Relaxed structures from a DFT study of one Ar atom in amorphous sp²-bonded BN

They can include metastable forms, forms that only their symmetry keeps from distorting, and reference structures, such as a clean host or a free molecule. Many lattices were held, and may come from another functional. Learned potentials proposed many of the starting structures, and made any amorphous part.

A cell of the film (66 B and 66 N atoms), relaxed in r2SCAN+rVV10:
132
Lattice="10.8452 0.2062 -0.0122 0.2051 10.6247 0.0853 -0.0116 0.0853 10.9186" pbc="T T T"
N 4.729 0.266 0.102
N 6.764 1.634 0.14
B 10.399 2.668 0.253
N 2.487 3.756 0.267
B 3.381 4.91 0.367
N 10.795 1.313 0.63
B 1.031 7.73 0.607
B 1.377 1.16 0.92
N 10.564 7.462 0.889
B 10.13 10.769 0.945
N 8.86 4.985 1.039
B 5.656 5.648 0.989
B 3.196 8.922 1.132
N 0.093 3.504 1.164
N 4.448 4.928 1.33
B 1.484 3.708 1.369
B 6.947 1.243 1.526
N 1.987 8.221 1.605
B 5 10.544 1.557
B 10.01 4.582 1.825
B 8.105 6.017 1.784
N 6.668 5.947 1.996
N 4.084 9.556 2.076
N 1.986 1.224 2.23
B 10.033 7.623 2.205
N 5.799 0.651 2.259
N 8.113 1.714 2.308
N 9.736 10.364 2.33
B 2.865 2.406 2.496
B 4.538 4.104 2.53
N 2.13 3.713 2.635
N 4.24 2.626 2.657
N 8.861 6.931 2.665
B 5.43 1.842 2.964
B 1.525 7.902 2.987
B 8.9 0.742 3.052
N 10.233 4.97 3.227
N 10.921 8.31 3.162
B 10.734 9.72 3.184
B 1.753 0.41 3.406
B 7.764 2.643 3.356
B 6.251 5.743 3.399
B 3.932 9.684 3.546
N 5.322 4.657 3.578
B 9.524 6.135 3.712
N 6.399 2.547 3.779
B 1.715 3.953 4
N 0.722 10.425 4.036
N 3.01 0.125 4.089
B 10.174 3.731 4.067
N 2.268 7.344 4.057
N 8.827 3.221 4.233
B 3.688 7.456 4.44
N 4.448 8.696 4.431
B 5.766 3.634 4.506
N 9.101 0.83 4.557
N 0.649 3.103 4.619
N 2.451 4.973 4.658
N 6.75 6.378 4.651
B 10.482 0.645 4.936
B 1.7 6.222 4.866
N 9.328 6.343 5.136
B 8.643 2.108 5.227
N 4.32 6.42 5.171
B 3.264 0.544 5.441
B 7.942 6.005 5.405
B 1.168 2.063 5.476
B 5.655 6.906 5.461
B 3.472 5.35 5.605
N 2.601 1.805 5.819
B 4.852 9.075 5.801
N 5.747 3.626 5.947
N 0.188 1.178 6.12
N 0.884 6.133 6.082
B 10.298 6.225 6.215
B 7.198 3.788 6.311
N 8 2.517 6.432
N 5.672 8.05 6.437
N 4.384 10.367 6.357
N 7.705 5.099 6.547
B 5.232 2.477 6.711
N 5.966 1.257 7.048
N 3.155 5.233 7.029
B 1.782 5.705 7.226
B 2.781 2.069 7.272
B 4.978 0.201 7.438
B 7.305 1.685 7.432
B 0.361 1.264 7.541
N 4.053 2.611 7.623
N 9.762 5.976 7.555
B 8.374 5.584 7.722
B 4.278 5.527 7.92
B 5.569 7.744 7.87
N 1.676 1.663 8.118
N 4.544 6.902 8.434
N 5.234 4.588 8.545
N 10.17 1.234 8.576
N 1.239 5.858 8.555
B 10.649 5.963 8.675
N 7.779 1.797 8.778
B 4.612 3.3 8.803
N 6.66 8.21 8.753
N 5.153 10.153 8.81
N 7.548 5.882 8.903
B 9.164 2.208 9.103
B 6.482 9.545 9.172
B 6.239 5.452 9.323
B 7.652 7.341 9.31
B 1.732 0.971 9.406
N 1.325 10.232 9.526
B 10.744 10.795 9.567
B 1.946 6.521 9.655
B 7.319 1.033 9.925
B 4.46 6.571 9.889
B 2.029 9.068 9.95
N 7.526 10.175 9.908
N 10.061 5.813 9.997
N 4.452 2.648 10.107
N 9.517 3.23 10.117
N 1.338 7.781 10.085
N 8.711 7.943 10.109
B 4.383 10.113 10.111
N 3.186 6.08 10.345
B 8.681 9.402 10.255
N 5.708 6.18 10.517
B 3.041 2.672 10.619
B 9.36 4.717 10.566
B 9.789 7.115 10.632
N 3.369 9.188 10.575
N 9.844 10.209 10.631
N 2.193 1.496 10.651
B 5.29 1.63 10.682

A cell of the film with one added Ar (1 Ar, 66 B and 66 N atoms), relaxed in r2SCAN+rVV10:
133
Lattice="10.8452 0.2062 -0.0122 0.2051 10.6247 0.0853 -0.0116 0.0853 10.9186" pbc="T T T"
N 4.729 0.266 0.102
N 6.764 1.635 0.133
B 10.398 2.671 0.254
N 2.487 3.755 0.267
B 3.38 4.909 0.369
N 10.796 1.315 0.626
B 1.03 7.732 0.611
B 1.378 1.161 0.916
N 10.562 7.465 0.893
B 10.131 10.771 0.939
N 8.86 4.99 1.043
B 5.655 5.648 0.991
B 3.196 8.922 1.135
N 0.093 3.506 1.164
N 4.447 4.929 1.332
B 1.485 3.708 1.369
B 6.949 1.248 1.52
N 1.986 8.222 1.609
B 5.003 10.543 1.557
B 10.014 4.588 1.824
B 8.103 6.02 1.788
N 6.666 5.95 1.999
N 4.088 9.555 2.078
N 1.989 1.224 2.226
B 10.031 7.626 2.21
N 5.803 0.653 2.256
N 8.116 1.725 2.298
N 9.737 10.37 2.325
B 2.867 2.406 2.493
B 4.536 4.105 2.532
N 2.132 3.713 2.633
N 4.242 2.627 2.657
N 8.861 6.933 2.671
B 8.907 0.757 3.041
B 5.433 1.844 2.961
B 1.523 7.904 2.993
N 10.244 4.976 3.224
N 10.918 8.316 3.166
B 10.734 9.727 3.182
B 7.765 2.653 3.347
B 1.756 0.411 3.403
B 6.248 5.746 3.401
B 3.934 9.682 3.547
N 5.32 4.66 3.58
B 9.525 6.133 3.715
N 6.402 2.55 3.774
B 1.717 3.953 3.998
N 0.725 10.43 4.033
N 3.013 0.126 4.087
B 10.176 3.738 4.063
N 2.264 7.343 4.063
N 8.824 3.236 4.227
B 3.685 7.456 4.446
N 4.447 8.695 4.435
N 9.11 0.851 4.541
B 5.766 3.634 4.504
N 0.649 3.105 4.616
N 2.453 4.972 4.657
N 6.748 6.38 4.653
B 10.487 0.658 4.928
B 1.697 6.218 4.868
N 9.325 6.322 5.139
B 8.644 2.121 5.217
N 4.317 6.421 5.178
B 3.265 0.546 5.44
B 7.937 5.998 5.408
B 1.17 2.067 5.475
B 5.654 6.907 5.466
B 3.472 5.347 5.608
N 2.603 1.808 5.815
B 4.851 9.076 5.804
N 5.745 3.621 5.944
N 0.189 1.183 6.119
N 0.88 6.12 6.085
B 10.297 6.193 6.216
B 7.195 3.787 6.31
N 8.003 2.519 6.426
N 5.672 8.051 6.442
N 4.384 10.369 6.357
N 7.692 5.099 6.554
B 5.237 2.471 6.709
Ar 9.312 9.179 6.931
N 5.973 1.251 7.044
N 3.153 5.226 7.031
B 1.781 5.698 7.229
B 2.785 2.067 7.268
B 4.98 0.201 7.439
B 7.312 1.682 7.427
B 0.364 1.271 7.541
N 4.06 2.604 7.622
N 9.766 5.933 7.558
B 8.373 5.57 7.728
B 4.276 5.523 7.922
B 5.565 7.742 7.876
N 1.682 1.663 8.114
N 4.539 6.898 8.436
N 5.234 4.585 8.545
N 10.179 1.249 8.581
N 1.239 5.857 8.558
B 10.65 5.95 8.68
N 7.785 1.794 8.774
B 4.614 3.296 8.801
N 6.65 8.205 8.766
N 5.151 10.154 8.811
N 7.547 5.878 8.908
B 9.167 2.214 9.104
B 6.477 9.543 9.178
B 6.237 5.448 9.325
B 7.646 7.337 9.321
B 1.734 0.971 9.403
N 1.325 10.233 9.522
B 10.747 10.802 9.566
B 1.944 6.522 9.658
B 7.32 1.033 9.92
B 4.457 6.568 9.89
N 7.525 10.174 9.907
N 10.06 5.814 10.002
B 2.027 9.069 9.95
N 4.452 2.647 10.106
N 9.512 3.235 10.122
N 1.336 7.782 10.088
N 8.705 7.941 10.116
B 4.381 10.113 10.112
N 3.183 6.081 10.348
B 8.68 9.401 10.255
N 5.706 6.177 10.518
N 2.195 1.496 10.648
B 3.042 2.672 10.618
B 9.356 4.72 10.57
B 9.788 7.116 10.637
N 3.367 9.189 10.578
N 9.844 10.211 10.626
B 5.29 1.628 10.679

A cell of the film with one added Ar (1 Ar, 66 B and 66 N atoms), relaxed in r2SCAN+rVV10:
133
Lattice="10.8452 0.2062 -0.0122 0.2051 10.6247 0.0853 -0.0116 0.0853 10.9186" pbc="T T T"
N 4.728 0.263 0.101
N 6.762 1.634 0.141
B 10.397 2.674 0.256
N 2.486 3.769 0.257
B 3.382 4.92 0.358
N 10.787 1.32 0.644
B 1.032 7.726 0.609
B 1.371 1.168 0.93
N 10.561 7.47 0.89
N 8.862 4.993 1.038
B 5.655 5.659 0.983
B 10.12 10.777 0.96
B 3.199 8.913 1.134
N 0.094 3.513 1.158
N 4.448 4.936 1.323
B 1.486 3.716 1.36
B 6.946 1.243 1.527
N 1.993 8.206 1.608
B 4.998 10.543 1.557
B 10.013 4.59 1.822
B 8.105 6.025 1.781
N 6.668 5.959 1.988
N 4.085 9.553 2.077
N 1.987 1.227 2.235
B 10.033 7.63 2.208
N 5.797 0.652 2.26
N 8.111 1.714 2.31
N 9.731 10.365 2.344
B 2.869 2.408 2.488
B 4.54 4.11 2.522
N 2.134 3.714 2.622
N 4.243 2.631 2.651
N 8.863 6.935 2.667
B 5.431 1.845 2.962
B 1.526 7.882 2.99
B 8.894 0.744 3.062
N 10.239 4.973 3.223
N 10.926 8.315 3.165
B 10.736 9.726 3.193
B 1.753 0.415 3.412
B 7.764 2.648 3.355
B 6.252 5.752 3.391
B 3.926 9.675 3.545
N 5.327 4.663 3.569
B 9.523 6.133 3.711
N 6.399 2.551 3.779
B 1.731 3.931 3.992
N 0.719 10.439 4.043
N 3.014 0.125 4.087
B 10.179 3.731 4.059
N 2.263 7.294 4.051
N 8.829 3.227 4.23
B 3.68 7.433 4.446
N 4.426 8.682 4.433
B 5.764 3.64 4.5
N 9.093 0.838 4.566
N 0.655 3.096 4.605
N 6.748 6.388 4.641
N 2.489 4.928 4.657
B 10.476 0.662 4.94
B 1.706 6.161 4.856
N 9.323 6.331 5.134
B 8.641 2.123 5.231
N 4.32 6.41 5.188
B 3.279 0.55 5.434
B 7.934 6.012 5.401
B 1.167 2.066 5.478
B 5.654 6.906 5.46
B 3.489 5.325 5.615
N 2.598 1.796 5.824
B 4.859 9.078 5.79
N 5.734 3.634 5.942
N 0.174 1.202 6.127
N 0.877 6.036 6.061
B 10.294 6.178 6.206
B 7.186 3.803 6.31
N 4.418 10.38 6.335
N 7.997 2.538 6.433
N 5.679 8.053 6.428
N 7.684 5.116 6.548
B 5.23 2.484 6.712
Ar 1.632 8.859 6.834
N 3.158 5.21 7.036
N 5.972 1.271 7.054
B 1.78 5.658 7.222
B 2.782 2.056 7.278
B 4.988 0.208 7.432
B 7.308 1.702 7.435
B 0.358 1.266 7.55
N 4.051 2.608 7.627
N 9.76 5.952 7.552
B 8.369 5.584 7.722
B 4.281 5.52 7.922
B 5.573 7.745 7.86
N 1.68 1.641 8.124
N 4.549 6.899 8.422
N 5.238 4.583 8.549
N 1.238 5.857 8.547
N 10.17 1.238 8.585
B 10.647 5.959 8.672
N 6.66 8.213 8.745
N 7.781 1.807 8.781
B 4.613 3.297 8.806
N 5.146 10.153 8.802
N 7.549 5.885 8.905
B 9.164 2.216 9.106
B 6.478 9.548 9.164
B 6.24 5.455 9.324
B 7.651 7.346 9.309
B 1.729 0.972 9.426
B 1.945 6.525 9.645
N 1.313 10.245 9.58
B 10.737 10.808 9.593
B 7.318 1.038 9.923
B 4.461 6.579 9.879
N 7.52 10.181 9.899
N 10.061 5.822 9.995
B 2.021 9.073 9.969
N 4.451 2.646 10.111
N 9.518 3.238 10.119
N 1.334 7.781 10.084
N 8.707 7.951 10.108
B 4.382 10.111 10.108
N 3.187 6.088 10.333
B 8.672 9.409 10.257
N 5.708 6.192 10.512
B 3.042 2.68 10.622
B 9.361 4.725 10.565
B 9.788 7.124 10.631
N 3.37 9.184 10.577
N 9.826 10.222 10.646
N 2.19 1.509 10.664
B 5.289 1.627 10.684

A cell of the film with one added Ar (1 Ar, 66 B and 66 N atoms), relaxed in r2SCAN+rVV10:
133
Lattice="10.8452 0.2062 -0.0122 0.2051 10.6247 0.0853 -0.0116 0.0853 10.9186" pbc="T T T"
N 4.743 0.252 0.094
N 6.778 1.628 0.124
B 10.406 2.68 0.238
N 2.491 3.743 0.265
B 3.376 4.902 0.374
N 10.808 1.325 0.596
B 1.025 7.74 0.61
B 1.387 1.158 0.905
N 10.556 7.472 0.89
B 10.145 10.784 0.923
N 8.858 4.986 1.042
B 5.65 5.642 1.001
B 3.197 8.922 1.137
N 0.093 3.511 1.159
N 4.443 4.92 1.337
B 1.486 3.703 1.365
B 6.958 1.254 1.514
N 1.98 8.231 1.609
B 5.008 10.542 1.551
B 10.016 4.592 1.822
B 8.098 6.01 1.79
N 6.662 5.937 2.01
N 4.091 9.556 2.08
N 5.806 0.663 2.24
N 1.986 1.22 2.22
B 10.022 7.629 2.205
N 8.12 1.743 2.297
N 9.773 10.409 2.316
B 2.864 2.399 2.49
B 4.529 4.093 2.534
N 2.131 3.708 2.63
N 4.237 2.618 2.657
N 8.855 6.928 2.665
B 8.951 0.803 3.026
B 5.43 1.839 2.96
B 1.507 7.899 2.987
N 10.249 4.986 3.224
N 10.903 8.322 3.16
B 10.746 9.737 3.176
B 1.766 0.411 3.4
B 7.755 2.661 3.351
B 6.239 5.727 3.411
N 5.31 4.644 3.584
B 3.925 9.681 3.55
B 9.521 6.139 3.715
N 6.396 2.538 3.783
B 1.707 3.942 3.992
N 2.24 7.311 4.045
N 0.751 10.412 4.041
N 3.031 0.149 4.082
B 10.17 3.744 4.057
N 8.808 3.266 4.222
B 3.657 7.43 4.435
N 4.393 8.679 4.445
Ar 7.494 9.299 4.353
N 9.168 0.908 4.526
B 5.761 3.624 4.511
N 0.639 3.092 4.606
N 2.432 4.95 4.673
N 6.728 6.348 4.674
B 10.519 0.663 4.932
B 1.679 6.2 4.866
N 9.315 6.337 5.14
B 8.659 2.145 5.21
N 4.296 6.397 5.163
B 3.272 0.558 5.438
B 7.931 5.991 5.416
B 1.178 2.069 5.476
B 5.625 6.88 5.476
B 3.454 5.331 5.613
N 2.614 1.823 5.816
B 4.802 9.055 5.815
N 5.75 3.62 5.952
N 0.218 1.172 6.127
N 0.872 6.126 6.09
B 10.287 6.223 6.221
B 7.199 3.785 6.314
N 8.01 2.519 6.42
N 4.374 10.365 6.359
N 5.619 8.026 6.451
N 7.702 5.093 6.564
B 5.244 2.466 6.712
N 5.979 1.242 7.035
N 3.146 5.226 7.04
B 1.773 5.702 7.234
B 2.794 2.073 7.272
B 4.981 0.193 7.432
B 7.319 1.677 7.416
B 0.381 1.268 7.543
N 4.072 2.6 7.628
N 9.753 5.98 7.563
B 8.368 5.582 7.736
B 4.265 5.525 7.935
B 5.545 7.736 7.886
N 1.693 1.67 8.121
N 4.522 6.899 8.458
N 10.182 1.242 8.569
N 5.228 4.59 8.553
N 1.233 5.861 8.562
B 10.643 5.968 8.681
N 7.79 1.798 8.763
B 4.622 3.295 8.806
N 6.651 8.201 8.752
N 5.152 10.145 8.803
N 7.543 5.878 8.918
B 9.173 2.215 9.092
B 6.483 9.541 9.162
B 6.231 5.452 9.336
B 7.647 7.339 9.314
B 1.75 0.967 9.401
N 1.334 10.233 9.517
B 10.754 10.801 9.557
B 1.939 6.521 9.665
B 7.33 1.032 9.906
B 4.448 6.569 9.909
B 2.031 9.068 9.949
N 7.534 10.176 9.883
N 10.057 5.818 10.003
N 4.466 2.642 10.111
N 9.517 3.239 10.108
N 1.334 7.785 10.089
N 8.709 7.947 10.103
B 4.387 10.102 10.107
B 8.687 9.405 10.24
N 3.173 6.079 10.364
N 5.7 6.179 10.531
N 2.217 1.482 10.647
B 3.056 2.663 10.62
B 9.353 4.721 10.565
B 9.785 7.12 10.633
N 3.37 9.184 10.578
N 9.85 10.213 10.618
B 5.302 1.618 10.675

A cell of the film with one added Ar (1 Ar, 66 B and 66 N atoms), relaxed in r2SCAN+rVV10:
133
Lattice="10.8452 0.2062 -0.0122 0.2051 10.6247 0.0853 -0.0116 0.0853 10.9186" pbc="T T T"
N 6.671 1.543 0.047
N 2.444 3.69 0.23
B 10.376 2.666 0.269
B 3.374 4.851 0.331
N 4.544 0.462 0.404
N 10.861 1.328 0.62
B 1.115 7.621 0.729
B 10.212 10.741 0.948
B 1.39 1.108 0.965
B 5.657 5.615 0.97
N 10.636 7.366 0.965
N 8.878 4.989 1.071
N 0.092 3.492 1.182
N 4.451 4.861 1.281
B 7.003 1.229 1.42
B 1.489 3.648 1.377
B 3.195 8.858 1.381
B 5.088 10.499 1.726
B 10.054 4.617 1.833
B 8.113 6.023 1.792
N 2.054 8.038 1.78
N 6.669 5.963 1.962
N 2.074 1.115 2.221
N 8.182 1.754 2.193
N 4.18 9.468 2.249
N 5.957 0.59 2.328
B 10.061 7.596 2.255
N 9.8 10.384 2.336
B 2.953 2.331 2.486
B 4.562 4.065 2.492
N 2.194 3.617 2.613
N 4.322 2.566 2.654
N 8.868 6.924 2.697
B 8.939 0.796 3
B 5.553 1.821 2.96
B 1.524 7.791 3.136
B 7.844 2.71 3.232
N 10.354 5.022 3.218
N 10.928 8.306 3.228
B 10.763 9.722 3.218
B 6.249 5.779 3.358
B 1.806 0.365 3.476
N 5.319 4.685 3.514
N 6.5 2.614 3.724
B 9.565 6.131 3.73
B 3.976 9.629 3.693
B 10.258 3.754 4.011
B 1.813 3.866 3.996
N 8.896 3.291 4.111
N 0.745 10.435 4.078
N 3.057 0.103 4.191
N 2.261 7.229 4.205
B 5.81 3.691 4.432
N 9.112 0.923 4.514
N 0.706 3.059 4.586
N 6.761 6.41 4.601
B 3.681 7.389 4.587
N 4.407 8.643 4.602
N 2.56 4.84 4.696
B 10.467 0.691 4.936
B 1.735 6.048 4.932
B 8.65 2.237 5.141
N 9.346 6.31 5.148
N 4.363 6.361 5.267
B 7.937 6.073 5.391
B 1.185 2.037 5.488
B 5.693 6.881 5.49
B 3.341 0.517 5.552
B 3.558 5.248 5.668
N 2.605 1.754 5.882
N 5.697 3.799 5.863
B 4.924 9.052 5.921
N 0.163 1.204 6.136
N 0.88 5.908 6.099
B 10.299 6.109 6.234
N 8.034 2.722 6.335
B 7.162 3.946 6.263
N 5.772 8.008 6.483
N 4.534 10.367 6.471
B 5.194 2.639 6.621
N 7.618 5.259 6.578
N 5.997 1.488 6.807
Ar 1.652 8.801 6.823
N 3.167 5.197 7.086
B 7.316 1.871 7.303
B 2.768 2.115 7.301
B 1.79 5.619 7.266
B 5.278 0.374 7.397
B 0.28 1.317 7.549
N 4.042 2.673 7.602
N 9.768 5.895 7.582
B 8.369 5.601 7.756
B 4.306 5.522 7.941
B 5.661 7.688 7.907
N 1.593 1.784 8.143
N 4.574 6.899 8.445
N 5.282 4.581 8.53
N 10.116 1.22 8.599
N 1.24 5.885 8.576
N 7.723 1.795 8.655
B 10.656 5.918 8.706
B 4.632 3.307 8.781
N 6.691 8.171 8.821
N 5.888 10.683 8.809
N 7.587 5.847 8.974
B 9.064 2.16 9.12
B 6.65 9.538 9.208
B 1.67 0.949 9.303
B 6.272 5.419 9.338
B 7.675 7.309 9.412
N 1.304 10.227 9.41
B 10.733 10.761 9.529
B 6.999 0.87 9.628
B 1.956 6.535 9.668
B 4.477 6.528 9.882
N 10.092 5.742 10.03
N 7.672 10.078 10.032
N 4.433 2.674 10.075
B 1.923 9.136 10.103
N 9.445 3.18 10.16
N 1.402 7.781 10.196
N 8.757 7.863 10.226
N 3.194 6.043 10.33
B 8.786 9.334 10.377
N 5.71 6.143 10.513
N 2.347 1.332 10.586
B 3.063 2.667 10.561
B 9.325 4.676 10.581
B 9.832 7.027 10.711
N 9.989 10.127 10.669
B 3.299 0.186 10.84
B 5.231 1.666 10.753
N 3.054 9.474 10.939

A cell of the film with one added Ar (1 Ar, 66 B and 66 N atoms), relaxed in r2SCAN+rVV10:
133
Lattice="10.8452 0.2062 -0.0122 0.2051 10.6247 0.0853 -0.0116 0.0853 10.9186" pbc="T T T"
B 10.35 2.642 0.222
N 2.414 3.687 0.181
B 3.336 4.85 0.287
N 4.494 0.461 0.361
N 10.826 1.306 0.566
B 1.066 7.622 0.693
B 1.35 1.105 0.926
B 5.628 5.547 0.937
N 10.591 7.345 0.921
B 10.186 10.718 0.889
N 8.869 4.936 1.033
N 0.077 3.457 1.142
N 4.399 4.847 1.246
B 1.466 3.65 1.327
B 6.95 1.23 1.381
B 3.124 8.884 1.357
Ar 6.864 8.659 1.529
N 1.992 8.049 1.748
B 5.002 10.547 1.71
B 10.046 4.585 1.796
B 8.09 5.93 1.771
N 6.654 5.816 1.944
N 2.007 1.133 2.195
N 8.131 1.753 2.154
B 10.012 7.558 2.212
N 4.074 9.528 2.23
N 5.875 0.654 2.297
N 9.753 10.379 2.277
B 2.882 2.34 2.473
B 4.437 4.085 2.486
N 2.159 3.66 2.577
N 4.242 2.583 2.66
N 8.833 6.862 2.657
B 8.899 0.796 2.945
B 5.492 1.879 2.923
B 1.466 7.817 3.105
B 7.803 2.73 3.179
N 10.348 5.002 3.18
N 10.86 8.289 3.186
B 10.7 9.706 3.168
B 6.183 5.737 3.33
B 1.738 0.368 3.446
N 5.179 4.714 3.512
N 6.456 2.687 3.653
B 9.541 6.098 3.695
B 3.906 9.664 3.673
B 10.232 3.738 3.972
B 1.754 3.911 3.958
N 0.688 10.408 4.032
N 8.871 3.286 4.059
N 2.979 0.119 4.181
N 2.209 7.312 4.198
B 5.738 3.723 4.396
N 9.071 0.917 4.462
N 0.678 3.057 4.552
N 6.709 6.388 4.561
B 3.635 7.442 4.562
N 4.387 8.68 4.56
N 2.477 4.907 4.656
B 10.422 0.672 4.893
B 1.681 6.125 4.908
B 8.612 2.231 5.081
N 9.31 6.298 5.106
N 4.304 6.401 5.237
B 7.899 6.059 5.346
B 5.648 6.888 5.45
B 3.284 0.528 5.535
B 1.154 2.036 5.451
B 3.49 5.29 5.624
N 5.657 3.806 5.83
N 2.571 1.78 5.853
B 4.887 9.068 5.889
N 0.138 1.182 6.087
N 0.839 5.996 6.084
B 7.122 3.939 6.212
B 10.259 6.132 6.204
N 7.991 2.717 6.268
N 5.736 8.018 6.443
N 7.584 5.25 6.534
N 4.476 10.373 6.451
B 5.147 2.649 6.583
N 5.949 1.493 6.761
N 3.124 5.213 7.046
B 7.274 1.88 7.244
B 1.752 5.658 7.234
B 2.725 2.138 7.268
B 5.234 0.383 7.362
B 0.245 1.311 7.497
N 9.732 5.883 7.544
N 4.002 2.682 7.572
B 8.334 5.584 7.713
B 4.269 5.524 7.902
B 5.629 7.685 7.867
N 1.545 1.807 8.102
N 4.549 6.896 8.415
N 10.084 1.204 8.549
N 5.244 4.582 8.493
N 1.202 5.888 8.548
N 7.69 1.829 8.593
B 4.6 3.308 8.746
B 10.62 5.904 8.668
N 6.669 8.16 8.77
N 5.868 10.683 8.764
N 7.555 5.834 8.93
B 9.038 2.155 9.065
B 6.665 9.54 9.109
B 1.638 0.946 9.242
B 6.24 5.413 9.302
B 7.667 7.3 9.338
N 1.3 10.205 9.3
B 6.993 0.865 9.549
B 10.727 10.745 9.462
B 1.921 6.535 9.636
B 4.454 6.52 9.854
N 7.735 10.089 9.855
N 4.409 2.665 10.037
N 10.062 5.714 9.992
B 1.893 9.127 10.044
N 9.422 3.159 10.113
N 8.771 7.857 10.114
N 1.363 7.778 10.164
B 8.816 9.325 10.248
N 3.163 6.046 10.292
N 2.306 1.33 10.536
B 3.033 2.66 10.517
B 9.303 4.644 10.541
N 5.683 6.117 10.49
N 10.007 10.096 10.609
B 5.201 1.641 10.696
B 9.81 7.011 10.651
B 3.251 0.186 10.794
N 6.632 1.567 10.909
N 2.999 9.478 10.905

A cell of the film (66 B and 66 N atoms), relaxed in r2SCAN+rVV10:
132
Lattice="10.8452 0.2062 -0.0122 0.2051 10.6247 0.0853 -0.0116 0.0853 10.9186" pbc="T T T"
N 6.649 1.543 0.022
B 10.359 2.66 0.246
N 2.421 3.674 0.217
B 3.352 4.837 0.316
N 4.521 0.46 0.376
N 10.848 1.321 0.583
B 1.094 7.619 0.711
B 1.375 1.099 0.932
N 10.616 7.358 0.944
B 10.202 10.734 0.908
B 5.635 5.602 0.953
N 8.855 4.981 1.05
N 0.068 3.483 1.169
N 4.428 4.851 1.266
B 6.981 1.228 1.395
B 1.465 3.64 1.364
B 3.171 8.861 1.358
B 5.066 10.499 1.698
B 10.029 4.611 1.815
B 8.089 6.015 1.774
N 2.03 8.041 1.761
N 6.646 5.95 1.948
N 2.053 1.111 2.192
N 8.162 1.751 2.168
B 10.037 7.59 2.232
N 4.157 9.471 2.223
N 5.935 0.59 2.301
N 9.785 10.384 2.297
B 2.927 2.328 2.471
B 4.535 4.059 2.479
N 4.296 2.561 2.638
N 2.169 3.615 2.603
N 8.843 6.921 2.674
B 5.53 1.819 2.936
B 8.925 0.793 2.966
B 1.502 7.816 3.12
B 7.823 2.705 3.209
N 10.328 5.021 3.2
N 10.899 8.303 3.205
B 10.739 9.718 3.187
B 6.222 5.771 3.345
B 1.785 0.358 3.448
N 5.288 4.68 3.502
N 6.478 2.612 3.698
B 9.541 6.134 3.711
B 3.967 9.638 3.67
B 10.232 3.756 3.998
B 1.775 3.893 3.979
N 0.728 10.422 4.048
N 8.873 3.285 4.091
N 3.033 0.1 4.169
N 2.24 7.305 4.214
B 5.791 3.686 4.414
N 9.099 0.915 4.481
N 0.68 3.07 4.578
N 6.738 6.402 4.587
B 3.667 7.425 4.571
N 4.424 8.661 4.576
N 2.502 4.898 4.66
B 10.453 0.676 4.908
B 1.704 6.117 4.92
B 8.634 2.223 5.115
N 9.325 6.322 5.128
N 4.337 6.378 5.236
B 7.919 6.066 5.374
B 3.313 0.513 5.533
B 1.167 2.036 5.462
B 5.672 6.885 5.47
B 3.512 5.28 5.634
N 2.589 1.762 5.85
N 5.693 3.79 5.845
B 4.911 9.057 5.908
N 0.154 1.185 6.106
N 0.859 5.992 6.094
B 7.155 3.929 6.241
B 10.277 6.149 6.22
N 8.022 2.702 6.312
N 5.751 8.007 6.472
N 4.498 10.364 6.464
B 5.18 2.635 6.599
N 7.614 5.242 6.556
N 5.978 1.478 6.79
N 3.14 5.21 7.054
B 1.768 5.656 7.246
B 7.301 1.856 7.282
B 2.749 2.121 7.269
B 5.251 0.371 7.386
B 0.267 1.311 7.516
N 4.023 2.674 7.574
N 9.748 5.914 7.564
B 8.352 5.599 7.736
B 4.281 5.523 7.914
B 5.637 7.686 7.896
N 1.575 1.79 8.111
N 4.548 6.896 8.431
N 5.258 4.582 8.503
N 10.107 1.213 8.57
N 7.712 1.784 8.633
N 1.219 5.886 8.561
B 10.635 5.922 8.688
B 4.609 3.307 8.754
N 6.666 8.167 8.812
N 5.869 10.679 8.795
N 7.564 5.844 8.95
B 9.053 2.151 9.096
B 6.63 9.535 9.197
B 1.655 0.935 9.256
B 6.249 5.415 9.315
N 1.302 10.199 9.328
B 7.655 7.304 9.393
B 10.728 10.742 9.481
B 6.984 0.866 9.61
B 1.936 6.526 9.656
B 4.453 6.515 9.866
N 4.409 2.673 10.048
N 10.072 5.734 10.011
N 7.658 10.075 10.018
N 9.429 3.173 10.136
B 1.91 9.122 10.061
N 1.385 7.772 10.182
N 8.74 7.857 10.202
N 3.172 6.029 10.316
B 8.775 9.328 10.349
N 2.325 1.319 10.546
B 3.037 2.657 10.532
N 5.688 6.129 10.495
B 9.305 4.668 10.56
N 9.987 10.114 10.629
B 5.208 1.665 10.725
B 9.812 7.02 10.691
B 3.278 0.18 10.807
N 3.027 9.471 10.914
